Relaxed point defects in SrAg2GeS4 (P3221)

Each is one defect in a periodic cell, named by the atoms that it adds and removes. Nearby atoms may have rearranged, and its site needn't be the most stable one. Unless it was free, the lattice is the bulk crystal's, which may come from another functional.

One S vacancy (Ag18Ge9S35Sr9, charge +2), relaxed in r2SCAN:
71
Lattice="9.7302 5.6178 0 0 11.2355 0 0 0 15.6537" pbc="T T T"
Sr 4.639 8.645 0.106
S 9.352 11.037 0.643
S 6.043 5.94 0.723
S 3.033 11.315 0.753
Ag 8.117 6.773 1.534
Ag 1.568 6.551 1.563
Ag 4.968 12.433 1.648
S 0.458 1.877 2.446
S 3.842 3.727 2.546
S 6.816 9.291 2.467
S 0.499 9.355 2.486
Ge 8.144 11.077 2.539
Ge 1.689 11.244 2.533
Ge 4.923 5.694 2.624
S 7.056 13.024 2.684
S 3.487 7.403 2.789
Ag 1.679 4.255 3.523
Ag 8.167 15.622 3.546
Ag 4.84 10.026 3.649
S 6.258 5.6 4.401
S 9.409 10.958 4.36
S 2.886 11.258 4.41
Sr 8.022 8.265 5.169
Sr 1.765 8.396 5.273
Sr 5.055 13.945 5.281
S 1.962 3.079 5.998
S 4.981 8.654 6.035
S 8.389 14.278 5.997
Ag 8.382 11.965 6.688
Ag 5.194 6.38 6.822
Ag 1.838 12.076 6.861
S 1.434 6.249 7.671
S 7.927 6.188 7.747
S 4.614 11.8 7.73
Ge 2.438 4.258 7.824
Ge 5.607 9.805 7.839
S 7.837 9.928 7.865
Ge 8.879 15.392 7.859
S 4.66 4.358 8.013
S 1.374 9.997 7.989
Ag 9.578 7.595 8.784
Ag 6.151 13.271 8.855
Ag 2.843 7.742 8.965
S 1.672 3.263 9.669
S 4.907 8.807 9.717
S 8.127 14.377 9.685
Sr 9.535 11.368 10.329
Sr 6.297 5.685 10.483
Sr 3.09 11.23 10.522
S 8.268 8.186 11.027
S 1.549 8.222 11.299
S 4.953 13.66 11.279
Ag 6.289 9.208 12.025
Ag 2.96 3.532 12.105
Ag 9.15 14.824 12.187
S 1.389 1.396 13.034
S 4.543 6.97 12.958
S 7.94 12.348 12.986
Ge 2.312 7.106 13.055
Ge 8.883 7.395 13.062
Ge 5.72 12.626 13.089
S 1.395 5.058 13.164
S 4.701 10.641 13.218
S 7.884 5.367 13.273
Ag 8.515 9.931 13.766
Ag 5.169 4.868 14.002
Ag 1.728 10.489 14.103
S 1.73 8.195 14.918
S 5.312 13.849 14.899
Sr 2.143 2.964 15.644
Sr 8.344 14.008 15.646

One S vacancy (Ag18Ge9S35Sr9, charge -2), loosely relaxed in r2SCAN:
71
Lattice="9.7302 5.6178 0 0 11.2355 0 0 0 15.6537" pbc="T T T"
S 6.036 6.045 0.749
S 2.99 11.197 0.698
S 9.161 11.275 0.748
Ag 1.545 6.701 1.42
Ag 8.11 6.898 1.506
Ag 4.878 12.378 1.622
S 0.5 1.874 2.397
S 0.375 9.35 2.375
S 3.799 3.789 2.508
S 6.869 9.342 2.528
Ge 1.644 11.185 2.469
Ge 4.893 5.733 2.614
Ge 8.052 11.23 2.652
S 3.453 7.437 2.788
S 6.818 13.077 2.863
Ag 1.633 4.394 3.425
Ag 8.074 15.576 3.522
Ag 4.728 9.83 3.563
S 6.235 5.679 4.388
S 2.793 11.117 4.354
S 9.416 11.087 4.404
Sr 1.655 8.352 5.187
Sr 8.081 8.423 5.207
Sr 5.126 14.093 5.324
S 2.105 3.134 5.93
S 8.354 14.285 5.99
S 5.102 8.757 6.053
Ag 1.936 12.132 6.82
Ag 5.384 6.499 6.914
Ag 8.726 12.035 6.958
S 1.608 6.344 7.491
S 8.053 6.364 7.452
S 4.714 11.946 7.67
Ge 2.512 4.342 7.752
Ge 8.878 15.553 7.753
Ge 5.635 9.913 7.879
S 1.381 10.031 7.893
S 4.724 4.47 8.035
S 7.873 10.005 7.996
Ag 9.506 7.727 8.831
Ag 6.16 13.437 8.915
Ag 2.722 7.932 9.123
S 1.755 3.295 9.581
S 8.075 14.73 9.627
S 4.851 8.998 9.726
Sr 3.139 11.531 10.429
Sr 6.327 5.766 10.747
Sr 9.378 10.794 10.806
S 1.36 7.556 11.208
S 8.286 7.967 11.227
S 4.965 13.89 11.331
Ag 9.367 14.678 11.986
Ag 2.789 3.536 12.096
Ag 6.358 9.197 12.176
S 1.423 1.11 12.893
Ge 2.521 6.494 12.966
S 5.029 7.19 13.03
S 7.833 12.275 13.038
S 4.628 10.747 13.067
Ge 5.665 12.699 13.092
S 7.983 4.969 13.273
S 0.968 4.533 13.421
Ge 8.884 7.199 13.369
Ag 1.669 10.139 13.79
Ag 5.347 4.963 14.028
Ag 8.331 9.806 14.269
S 1.812 7.945 14.745
S 5.234 13.894 14.929
Sr 2.124 2.726 15.443
Sr 8.4 14.078 15.435
Sr 4.57 8.628 15.541

One S vacancy (Ag18Ge9S35Sr9, charge -1, atomic moments summing to 0.5 μB), loosely relaxed in r2SCAN:
71
Lattice="9.7302 5.6178 0 0 11.2355 0 0 0 15.6537" pbc="T T T"
S 6.053 6.004 0.688
S 2.979 11.233 0.702
S 9.229 11.233 0.714
Ag 8.075 7.364 0.996
Ag 1.533 6.658 1.569
Ag 4.894 12.367 1.636
S 0.419 1.896 2.324
S 0.354 9.347 2.335
Ge 1.573 11.215 2.435
S 3.833 3.795 2.496
Ge 4.928 5.754 2.571
S 6.822 9.356 2.564
Ge 8.094 11.187 2.627
S 3.502 7.477 2.754
S 6.899 13.07 2.783
Ag 1.634 4.247 3.443
Ag 8.08 15.651 3.464
Ag 4.723 10.014 3.591
S 2.703 11.146 4.342
S 6.246 5.689 4.367
S 9.431 11.041 4.389
Sr 1.69 8.347 5.236
Sr 8.065 8.324 5.179
Sr 5.134 14.108 5.27
S 2.086 3.114 5.966
S 5.069 8.738 6.024
S 8.401 14.336 5.991
Ag 1.898 12.105 6.833
Ag 5.176 6.519 6.941
Ag 8.485 12.064 6.856
S 7.951 6.31 7.642
S 4.712 11.922 7.622
S 1.469 6.261 7.677
Ge 2.483 4.281 7.813
Ge 5.625 9.892 7.849
Ge 8.91 15.529 7.808
S 1.408 10.028 7.949
S 7.865 9.987 7.943
S 4.704 4.444 8.04
Ag 6.265 13.327 8.808
Ag 9.489 7.712 8.861
Ag 2.934 7.75 8.943
S 1.757 3.207 9.637
S 4.872 8.975 9.717
S 8.138 14.585 9.653
Sr 3.141 11.48 10.401
Sr 6.428 5.72 10.608
Sr 9.442 10.921 10.654
S 1.443 7.786 11.212
S 8.219 8.075 11.316
S 5.087 13.731 11.274
Ag 3.031 3.473 12.122
Ag 9.255 14.667 12.144
Ag 6.333 9.139 12.411
S 1.503 1.228 12.861
S 4.544 6.879 12.895
Ge 2.314 6.865 13.022
S 7.93 12.238 13.044
S 4.58 10.679 13.098
Ge 5.747 12.581 13.065
S 1.404 4.845 13.29
S 7.959 5.121 13.318
Ge 8.962 7.276 13.37
Ag 1.729 10.295 13.862
Ag 5.334 4.836 13.992
Ag 8.136 9.452 14.67
S 1.791 8.085 14.821
S 5.267 13.783 14.889
Sr 2.17 2.796 15.508
Sr 8.274 14.069 15.523
Sr 4.694 8.665 15.618

One Ag vacancy (Ag17Ge9S36Sr9, charge -1), relaxed in r2SCAN:
71
Lattice="9.7302 5.6178 0 0 11.2355 0 0 0 15.6537" pbc="T T T"
Sr 4.873 8.61 0.012
S 6.123 5.838 0.765
S 2.915 11.262 0.751
S 9.277 11.511 0.809
Ag 1.595 6.872 1.62
Ag 8.134 6.865 1.628
Ag 4.825 12.464 1.608
S 0.421 9.333 2.442
S 3.676 3.747 2.464
S 7.013 9.343 2.549
Ge 4.888 5.617 2.595
Ge 1.67 11.176 2.596
S 0.479 1.823 2.73
Ge 8.119 11.275 2.678
S 3.627 7.45 2.776
S 6.806 13.082 2.833
Ag 1.608 4.369 3.583
Ag 8.108 15.504 3.584
Ag 4.924 9.804 3.664
S 6.178 5.486 4.39
S 2.936 10.999 4.396
S 9.432 11.208 4.469
Sr 1.631 8.25 5.286
Sr 4.981 13.99 5.279
Sr 8.334 8.372 5.351
S 1.935 3.041 5.958
S 5.152 8.606 6.063
S 8.35 14.341 6.062
Ag 2.073 11.965 6.729
Ag 5.549 6.301 6.858
Ag 8.322 12.116 7.004
S 4.706 11.848 7.637
S 1.403 6.163 7.715
S 8.054 6.426 7.713
Ge 2.394 4.166 7.831
Ge 5.644 9.816 7.846
Ge 8.865 15.619 7.832
S 4.625 4.346 8.002
S 1.382 9.972 7.951
S 7.863 9.97 7.999
Ag 2.825 7.745 8.915
Ag 6.165 13.367 8.862
S 1.549 3.027 9.519
S 4.828 8.888 9.693
S 8.072 14.651 9.66
Sr 6.334 5.849 10.318
Sr 3.036 11.462 10.273
Sr 9.535 10.888 10.498
S 1.489 7.765 11.225
S 8.199 8.116 11.224
S 4.903 13.711 11.242
Ag 2.729 3.517 11.744
Ag 9.415 14.787 12.03
Ag 6.247 9.238 12.089
S 1.408 1.219 12.857
S 4.624 6.906 12.853
S 7.838 12.536 12.931
Ge 2.403 6.921 13.05
Ge 8.915 7.07 13.04
Ge 5.611 12.666 13.057
S 7.906 5.082 13.167
S 4.629 10.667 13.178
S 1.495 4.905 13.331
Ag 1.855 10.337 13.895
Ag 5.289 4.875 14.004
Ag 8.519 10.506 14.066
S 1.933 8.133 14.849
S 8.517 8.207 14.893
S 5.104 13.843 14.878
Sr 1.847 2.815 15.61
Sr 8.099 14.229 15.651

One Sr vacancy (Ag18Ge9S36Sr8, charge -2), relaxed in r2SCAN:
71
Lattice="9.7302 5.6178 0 0 11.2355 0 0 0 15.6537" pbc="T T T"
Sr 1.518 3.026 0.203
S 6.148 5.806 0.78
S 9.418 11.396 0.788
S 2.809 11.497 0.763
Ag 1.672 6.971 1.487
Ag 8.096 7.056 1.499
Ag 4.871 12.44 1.568
S 0.442 9.381 2.433
S 3.762 3.739 2.532
S 6.954 9.405 2.549
Ge 4.933 5.641 2.62
Ge 1.648 11.258 2.621
Ge 8.201 11.259 2.639
S 3.681 7.493 2.715
S 0.336 1.83 2.848
S 6.884 13.045 2.787
Ag 4.847 10.044 3.554
Ag 8.084 15.362 3.61
Ag 1.699 4.084 3.743
S 6.238 5.527 4.407
S 2.877 11.126 4.445
S 9.558 11.136 4.376
Sr 1.697 8.247 5.108
Sr 8.117 8.209 5.248
Sr 4.983 13.914 5.316
S 5.076 8.579 5.91
S 8.116 14.132 6.003
S 1.875 2.961 6.138
Ag 5.222 6.326 6.847
Ag 8.649 11.854 6.751
Ag 2.158 11.981 7.13
S 1.49 6.322 7.526
S 4.759 11.764 7.575
S 7.926 6.137 7.681
Ge 5.604 9.72 7.743
S 1.29 9.804 7.703
Ge 8.811 15.317 7.742
Ge 2.346 4.301 7.848
S 7.841 9.84 7.845
S 4.576 4.317 8.034
Ag 9.423 7.59 8.928
Ag 2.649 8.036 9.019
Ag 5.922 13.255 9.097
S 5.005 8.47 9.466
S 8.108 14.37 9.623
S 1.401 3.525 9.69
Sr 9.177 11.372 10.217
Sr 6.33 5.613 10.459
S 1.486 7.714 11.264
S 8.078 8.109 11.257
S 5.04 13.967 11.423
Ag 5.846 9.236 11.729
Ag 2.66 3.109 11.838
Ag 9.512 14.903 11.993
S 7.967 12.54 12.818
S 4.657 6.924 12.867
Ge 2.44 6.931 13.096
Ge 8.832 7.167 13.113
Ge 5.751 12.713 13.1
S 1.309 1.441 13.223
S 7.966 5.106 13.196
S 4.825 10.713 13.355
S 1.749 4.873 13.499
Ag 2.23 10.492 13.707
Ag 8.963 10.575 13.848
Ag 5.25 4.858 14.025
S 1.972 8.294 14.79
S 8.164 8.403 14.836
S 5.427 13.844 14.976
Sr 8.39 14.183 15.516
Sr 5.029 8.571 15.573

One interstitial S atom (Ag18Ge9S37Sr9, charge -2), relaxed in r2SCAN:
73
Lattice="9.7302 5.6178 0 0 11.2355 0 0 0 15.6537" pbc="T T T"
Sr 2.012 2.771 0.025
Sr 4.477 8.219 0.116
Sr 8.205 14.571 0.058
S 3.152 5.407 0.362
S 6.318 5.727 0.772
S 8.982 11.784 0.761
S 3.002 11.211 0.868
Ag 8.183 7.003 1.545
Ag 4.873 12.677 1.523
Ag 1.418 6.756 1.753
Ge 4.636 5.436 2.28
S 6.762 9.33 2.253
S 0.448 9.339 2.539
Ge 7.908 11.22 2.595
S 0.499 1.836 2.745
Ge 1.681 11.187 2.669
S 3.809 3.456 2.93
S 3.545 7.348 2.989
S 6.729 13.007 3.105
Ag 1.605 4.325 3.5
Ag 4.791 9.651 3.65
Ag 8.071 15.504 3.578
S 6.166 5.582 4.232
S 9.243 10.78 4.328
S 2.951 11.097 4.47
Sr 7.901 8.052 4.932
Sr 1.819 8.381 5.267
Sr 5.197 14.054 5.487
S 2.167 3.114 6.028
S 8.454 14.236 5.99
S 5.058 8.597 6.076
Ag 5.393 6.189 6.586
Ag 8.568 11.896 6.645
Ag 1.921 12.098 6.826
S 7.983 6.197 7.645
S 1.499 6.263 7.598
S 4.661 11.744 7.774
Ge 8.914 15.41 7.812
Ge 2.502 4.27 7.862
Ge 5.694 9.764 7.854
S 7.909 9.91 7.892
S 1.403 10.02 7.96
S 4.707 4.468 8.182
Ag 9.543 7.703 8.698
Ag 2.872 7.788 8.908
Ag 6.059 13.347 8.913
S 8.105 14.426 9.622
S 1.642 3.319 9.653
S 5.005 8.704 9.688
Sr 9.533 11.383 10.219
Sr 6.378 5.808 10.483
Sr 3.151 11.092 10.507
S 8.276 8.134 11.216
S 1.605 8.374 11.171
S 4.857 13.616 11.283
Ag 2.96 3.627 12.102
Ag 9.105 14.622 12.124
Ag 6.265 9.095 12.162
S 7.899 12.339 12.647
S 1.538 1.272 12.755
S 1.304 5.224 12.823
S 4.546 6.966 12.834
Ge 2.31 7.2 12.919
Ge 9.058 7.078 13.004
Ge 5.734 12.573 13.036
S 7.867 5.195 13.171
S 4.715 10.602 13.249
Ag 4.803 4.829 14.099
Ag 2.093 10.588 14.108
Ag 8.678 10.548 14.181
S 1.621 8.291 14.735
S 8.791 8.213 14.874
S 5.41 13.782 14.855

One interstitial S atom (Ag18Ge9S37Sr9, charge -1, atomic moments summing to 0.8 μB), loosely relaxed in r2SCAN:
73
Lattice="9.7302 5.6178 0 0 11.2355 0 0 0 15.6537" pbc="T T T"
Sr 1.938 2.784 0.041
Sr 4.586 8.312 0.059
S 3.141 5.491 0.396
S 6.295 5.696 0.74
S 3.004 11.193 0.838
S 9.177 11.695 0.785
Ag 8.23 6.764 1.597
Ag 4.875 12.602 1.569
Ag 1.538 6.94 1.751
Ge 4.707 5.45 2.339
S 6.878 9.318 2.321
S 0.443 9.269 2.503
Ge 8.028 11.216 2.608
Ge 1.714 11.116 2.651
S 0.508 1.756 2.756
S 3.842 3.459 2.907
S 3.623 7.392 2.957
S 6.794 13.001 3.03
Ag 1.644 4.251 3.54
Ag 8.045 15.477 3.494
Ag 4.904 9.802 3.65
S 6.195 5.614 4.226
S 9.366 10.885 4.356
S 2.93 11.009 4.482
Sr 7.981 8.131 5.026
Sr 1.799 8.306 5.309
Sr 5.201 14.02 5.473
S 2.145 3.065 6.035
S 8.432 14.246 5.965
S 5.07 8.586 6.054
Ag 5.383 6.19 6.605
Ag 8.527 11.927 6.69
Ag 1.901 12.063 6.848
S 1.464 6.225 7.637
S 7.967 6.187 7.658
S 4.644 11.731 7.749
Ge 5.68 9.754 7.839
Ge 8.893 15.392 7.805
Ge 2.477 4.234 7.867
S 7.899 9.904 7.879
S 1.381 9.981 7.962
S 4.687 4.439 8.156
Ag 9.515 7.688 8.729
Ag 2.878 7.748 8.893
Ag 6.041 13.322 8.896
S 8.083 14.396 9.609
S 1.638 3.274 9.664
S 4.979 8.716 9.677
Sr 9.493 11.354 10.276
Sr 6.363 5.841 10.433
Sr 3.105 11.134 10.49
S 8.247 8.195 11.226
S 1.603 8.357 11.153
S 4.849 13.625 11.272
Ag 9.154 14.75 12.031
Ag 2.958 3.654 12.079
Ag 6.229 9.156 12.132
S 1.482 1.334 12.784
S 1.29 5.224 12.843
S 4.527 6.966 12.839
S 7.879 12.476 12.815
Ge 2.29 7.208 12.92
Ge 8.997 7.12 13.023
S 7.825 5.218 13.123
Ge 5.677 12.614 13.06
S 4.687 10.626 13.25
Ag 4.797 4.862 14.106
Ag 2.018 10.606 14.051
Ag 8.672 10.538 14.153
S 1.636 8.32 14.729
S 8.665 8.21 14.909
S 5.251 13.808 14.88
Sr 8.174 14.406 15.556

One interstitial S atom (Ag18Ge9S37Sr9, charge -3, atomic moments summing to 0.7 μB), relaxed in r2SCAN:
73
Lattice="9.7302 5.6178 0 0 11.2355 0 0 0 15.6537" pbc="T T T"
Sr 8.21 14.619 0.026
Sr 2.059 2.751 0.167
Sr 4.449 8.127 0.192
S 3.071 5.405 0.278
S 6.359 5.677 0.665
S 8.982 11.795 0.775
S 2.975 11.142 0.879
Ag 8.198 6.893 1.515
Ag 4.912 12.518 1.553
Ag 1.406 6.795 1.782
Ge 4.564 5.356 2.237
S 6.759 9.304 2.274
S 0.378 9.348 2.545
Ge 7.909 11.193 2.603
Ge 1.646 11.175 2.684
S 0.447 1.814 2.762
S 3.717 3.262 2.878
S 3.453 7.465 3.02
S 6.736 12.971 3.142
Ag 1.637 4.347 3.504
Ag 4.743 9.672 3.611
Ag 8.03 15.596 3.568
S 6.126 5.566 4.338
S 9.238 10.733 4.338
S 2.895 11.091 4.499
Sr 7.846 7.981 4.9
Sr 1.785 8.368 5.242
Sr 5.163 14.112 5.432
S 2.165 3.149 6.047
S 8.456 14.243 6.003
S 5.069 8.627 6.084
Ag 8.57 11.903 6.624
Ag 5.384 6.233 6.66
Ag 1.91 12.119 6.818
S 1.504 6.273 7.625
S 7.994 6.206 7.68
S 4.669 11.775 7.765
Ge 8.936 15.418 7.812
Ge 2.506 4.282 7.89
Ge 5.707 9.793 7.852
S 7.926 9.928 7.898
S 1.424 10.035 7.967
S 4.705 4.481 8.216
Ag 9.563 7.7 8.71
Ag 2.899 7.812 8.884
Ag 6.072 13.371 8.896
S 8.124 14.425 9.613
S 1.653 3.312 9.672
S 5.017 8.738 9.684
Sr 9.518 11.399 10.192
Sr 6.402 5.841 10.472
Sr 3.173 11.13 10.488
S 1.636 8.428 11.146
S 8.288 8.195 11.22
S 4.893 13.652 11.293
Ag 9.117 14.592 12.121
Ag 2.969 3.606 12.153
Ag 6.258 9.065 12.206
S 1.564 1.282 12.73
S 1.315 5.263 12.727
S 7.911 12.336 12.652
S 4.569 6.946 12.827
Ge 2.334 7.221 12.873
Ge 9.089 7.119 12.992
Ge 5.739 12.568 13.036
S 7.898 5.226 13.093
S 4.704 10.609 13.216
Ag 4.866 4.82 14.13
Ag 2.065 10.596 14.097
Ag 8.798 10.572 14.182
S 1.628 8.289 14.694
S 8.85 8.232 14.872
S 5.408 13.736 14.88

One interstitial Ag atom (Ag19Ge9S36Sr9, charge +1), loosely relaxed in r2SCAN:
73
Lattice="9.7302 5.6178 0 0 11.2355 0 0 0 15.6537" pbc="T T T"
Sr 1.336 3.072 0.034
S 6.137 5.687 0.775
S 9.36 11.52 0.79
S 2.832 11.551 0.772
Ag 4.498 13.4 1.139
Ag 8.097 6.858 1.583
Ag 1.686 6.838 1.65
S 6.91 9.446 2.283
S 0.463 9.371 2.402
Ag 4.771 10.92 2.403
Ge 1.61 11.272 2.63
Ge 8.1 11.334 2.616
Ge 5.009 5.696 2.676
S 3.718 7.512 2.746
S 0.364 1.893 2.777
S 3.771 3.837 2.81
S 6.688 13.036 2.789
Ag 8.032 15.254 3.486
Ag 1.599 4.483 3.569
Ag 5.617 9.035 4.25
S 2.976 10.981 4.339
S 6.417 5.665 4.389
S 9.351 11.144 4.431
Sr 1.626 8.271 5.225
Sr 8.645 8.21 5.373
Sr 5.107 13.97 5.387
S 1.958 2.993 5.988
S 8.319 14.222 6.011
S 4.626 8.471 6.277
Ag 5.389 6.187 6.737
Ag 2.055 11.903 6.685
Ag 8.273 11.971 6.898
S 7.936 6.229 7.649
S 1.326 6.089 7.693
S 4.597 11.737 7.762
Ge 8.84 15.424 7.812
Ge 2.394 4.132 7.85
Ge 5.517 9.718 7.901
S 7.744 9.835 7.89
S 1.326 9.944 7.935
S 4.613 4.291 8.038
Ag 9.409 7.643 8.934
Ag 2.7 7.707 8.875
Ag 6.137 13.227 8.861
S 8.027 14.495 9.639
S 1.692 3.101 9.69
S 4.78 8.718 9.728
Sr 6.264 5.771 10.363
Sr 9.565 11.103 10.4
Sr 2.979 11.227 10.497
S 1.553 8.163 11.247
S 8.116 8.218 11.222
S 4.846 13.606 11.218
Ag 6.01 9.183 12.026
Ag 9.207 14.803 11.987
Ag 3.003 3.587 12.174
S 7.945 12.422 12.653
S 4.557 6.902 12.834
S 1.338 1.375 12.988
Ge 2.339 7.118 13.02
Ge 8.847 7.132 13.009
Ge 5.75 12.606 12.964
S 7.81 5.178 13.109
S 1.399 5.094 13.168
S 4.634 10.714 13.311
Ag 5.06 4.84 13.938
Ag 1.92 10.529 14.065
Ag 8.474 10.544 14.08
S 5.69 13.921 14.749
S 8.223 8.251 14.839
S 1.959 8.25 14.887
Sr 5.03 8.412 15.52
Sr 8.56 14.339 15.45

One interstitial Sr atom (Ag18Ge9S36Sr10, charge +2), loosely relaxed in r2SCAN:
73
Lattice="9.7302 5.6178 0 0 11.2355 0 0 0 15.6537" pbc="T T T"
S 6.057 5.751 0.642
S 8.977 11.912 0.917
S 3.032 11.279 1.093
Ag 7.981 6.952 1.471
Ag 4.817 13.086 1.525
Ag 1.443 7.188 1.624
S 0.059 9.504 1.936
S 3.409 3.91 2.196
S 6.808 9.406 2.219
Ge 4.76 5.625 2.425
S 0.353 2.023 2.462
Ge 1.285 11.249 2.516
Ge 7.93 11.27 2.734
S 3.592 7.526 2.766
Ag 1.461 4.708 3.283
S 6.389 12.77 3.399
Ag 7.935 15.07 3.483
Sr 4.463 10.495 3.627
Ag 6.294 7.848 4.073
S 6.091 5.354 4.216
S 9.281 11.038 4.48
S 1.787 10.897 4.638
Sr 1.567 7.97 5.317
Sr 9.294 8.092 5.366
Sr 5.363 14.17 5.844
S 2.372 3.182 5.967
S 4.747 8.675 5.989
S 8.45 14.289 6.017
Ag 5.464 6.379 6.639
Ag 8.229 12.08 6.971
Ag 2.174 12.176 7.018
S 8.022 6.302 7.519
S 1.302 6.169 7.748
S 4.726 11.775 7.732
Ge 5.635 9.729 7.767
S 7.845 9.851 7.793
Ge 8.945 15.52 7.819
Ge 2.524 4.318 7.886
S 1.414 10.063 8.04
S 4.705 4.617 8.191
Ag 9.49 7.707 8.839
Ag 2.678 7.823 8.894
Ag 6.244 13.178 8.988
S 1.76 3.164 9.614
S 4.885 8.678 9.562
S 8.059 14.601 9.622
Sr 6.392 5.925 10.336
Sr 3.054 11.101 10.533
Sr 9.611 11.145 10.506
S 8.281 8.295 11.169
S 4.856 13.557 11.208
S 1.585 8.176 11.269
Ag 6.099 9.151 11.868
Ag 2.905 3.532 12.041
Ag 9.223 14.804 11.988
S 4.634 6.874 12.734
S 7.895 12.51 12.833
S 1.42 1.219 12.873
S 7.799 5.26 13
Ge 2.426 7.115 13.015
Ge 8.939 7.172 12.971
Ge 5.681 12.572 12.991
S 1.437 5.11 13.174
S 4.677 10.604 13.2
Ag 4.949 4.772 13.865
Ag 2.058 10.547 14.241
Ag 8.678 10.676 14.308
S 8.445 8.298 14.804
S 5.108 13.793 14.785
S 2.064 8.198 14.896
Sr 8.031 14.507 15.271
Sr 1.791 2.827 15.445
Sr 5.087 8.489 15.389

One interstitial Sr atom (Ag18Ge9S36Sr10, charge +1, atomic moments summing to 0.7 μB), loosely relaxed in r2SCAN:
73
Lattice="9.7302 5.6178 0 0 11.2355 0 0 0 15.6537" pbc="T T T"
S 6.059 5.726 0.626
S 8.998 11.915 0.79
S 2.994 11.286 1.084
Ag 7.955 6.975 1.491
Ag 4.773 13.119 1.528
Ag 1.402 7.213 1.605
S 0.011 9.512 1.952
S 3.35 3.951 2.063
S 6.785 9.326 2.232
Ge 4.733 5.616 2.393
S 0.347 2.017 2.489
Ge 1.269 11.238 2.537
S 3.562 7.508 2.746
Ge 7.951 11.316 2.74
Ag 1.485 4.729 3.282
Ag 7.83 14.909 3.429
S 6.22 12.814 3.486
Sr 4.488 10.46 3.581
Ag 6.275 7.757 4.065
S 6.028 5.293 4.21
S 1.825 10.844 4.637
S 9.433 11.136 4.592
Sr 1.575 7.917 5.297
Sr 9.26 8.251 5.378
Sr 5.364 14.127 5.91
S 2.369 3.181 5.995
S 4.77 8.708 6.006
S 8.446 14.312 6.026
Ag 5.481 6.389 6.63
Ag 8.274 12.083 6.944
Ag 2.182 12.163 6.985
S 8.028 6.329 7.505
S 1.325 6.183 7.81
Ge 5.632 9.747 7.793
S 7.844 9.888 7.842
S 4.713 11.782 7.802
Ge 8.953 15.548 7.808
Ge 2.533 4.319 7.904
S 1.418 10.085 8.068
S 4.704 4.651 8.218
Ag 9.51 7.707 8.821
Ag 2.707 7.862 8.886
Ag 6.271 13.18 9.02
S 1.761 3.162 9.628
S 4.907 8.68 9.587
S 8.064 14.646 9.618
Sr 6.403 5.95 10.332
Sr 3.061 11.082 10.545
Sr 9.617 11.136 10.504
S 8.284 8.288 11.16
S 4.837 13.529 11.2
S 1.6 8.175 11.267
Ag 6.119 9.137 11.91
Ag 2.94 3.561 12.031
Ag 9.245 14.793 11.995
S 4.655 6.858 12.728
S 7.891 12.494 12.757
S 1.422 1.226 12.874
S 7.807 5.243 12.983
Ge 2.448 7.108 13.003
Ge 8.939 7.16 12.96
Ge 5.683 12.549 12.975
S 1.452 5.107 13.154
S 4.681 10.587 13.212
Ag 4.966 4.767 13.889
Ag 2.024 10.541 14.228
Ag 8.69 10.673 14.257
S 8.441 8.296 14.779
S 5.141 13.77 14.77
S 2.108 8.201 14.876
Sr 8.058 14.47 15.259
Sr 1.733 2.833 15.445
Sr 5.112 8.498 15.443

One interstitial Ge atom (Ag18Ge10S36Sr9, charge +2), loosely relaxed in r2SCAN:
73
Lattice="9.7302 5.6178 0 0 11.2355 0 0 0 15.6537" pbc="T T T"
Sr 1.575 3.055 0.032
Ge 5.792 11.826 0.351
S 9.582 11.284 0.714
S 3.005 11.536 0.754
S 6.168 5.756 0.852
Ag 1.745 6.837 1.621
Ag 8.195 6.802 1.612
S 6.949 12.969 2.141
S 3.649 3.8 2.543
S 7.016 9.301 2.455
S 0.552 9.371 2.48
Ge 8.281 11.119 2.501
Ge 1.721 11.267 2.59
Ag 4.518 12.58 2.625
Ge 4.938 5.621 2.691
S 0.461 1.86 2.761
S 3.711 7.481 2.83
Ag 8.227 15.708 3.519
Ag 4.968 9.804 3.644
Ag 1.614 4.432 3.7
S 3.081 11.221 4.358
S 9.34 11.227 4.416
S 6.256 5.511 4.463
Sr 1.706 8.225 5.286
Sr 8.204 8.345 5.276
Sr 5.026 2.914 5.543
S 1.936 3.069 6.009
S 5.111 8.666 6.008
S 8.357 14.28 5.956
Ag 1.986 12.016 6.785
Ag 5.146 6.409 6.855
Ag 8.28 12.096 6.957
S 7.884 6.24 7.618
S 1.321 6.169 7.72
S 4.677 11.855 7.704
Ge 5.624 9.821 7.834
Ge 8.876 15.482 7.761
Ge 2.359 4.203 7.866
S 1.377 9.966 7.878
S 7.848 9.964 7.973
S 4.58 4.417 8.08
Ag 2.864 7.675 8.801
Ag 9.339 7.706 8.855
Ag 6.223 13.282 8.882
S 4.812 8.827 9.632
S 8.151 14.515 9.624
S 1.651 3.103 9.664
Sr 3.031 11.371 10.333
Sr 6.323 5.69 10.401
Sr 9.573 11.14 10.479
S 1.662 8.024 11.224
S 8.115 8.17 11.242
S 4.923 13.925 11.213
Ag 9.464 14.87 11.948
Ag 5.973 9.079 12.019
Ag 2.81 3.531 12.088
S 7.9 12.487 12.813
Ge 5.686 12.697 12.848
S 4.644 6.85 12.856
S 1.354 1.33 12.965
Ge 2.426 7.031 13.04
Ge 8.863 7.131 13.041
S 4.562 10.789 13.016
S 7.951 5.083 13.15
S 1.378 5.084 13.259
Ag 1.923 10.464 13.99
Ag 5.489 4.95 14.154
Ag 8.111 10.506 14.173
S 5.318 13.762 14.826
S 2.065 8.24 14.891
S 8.307 8.207 14.9
Sr 8.708 14.218 15.409
Sr 5.095 8.447 15.58
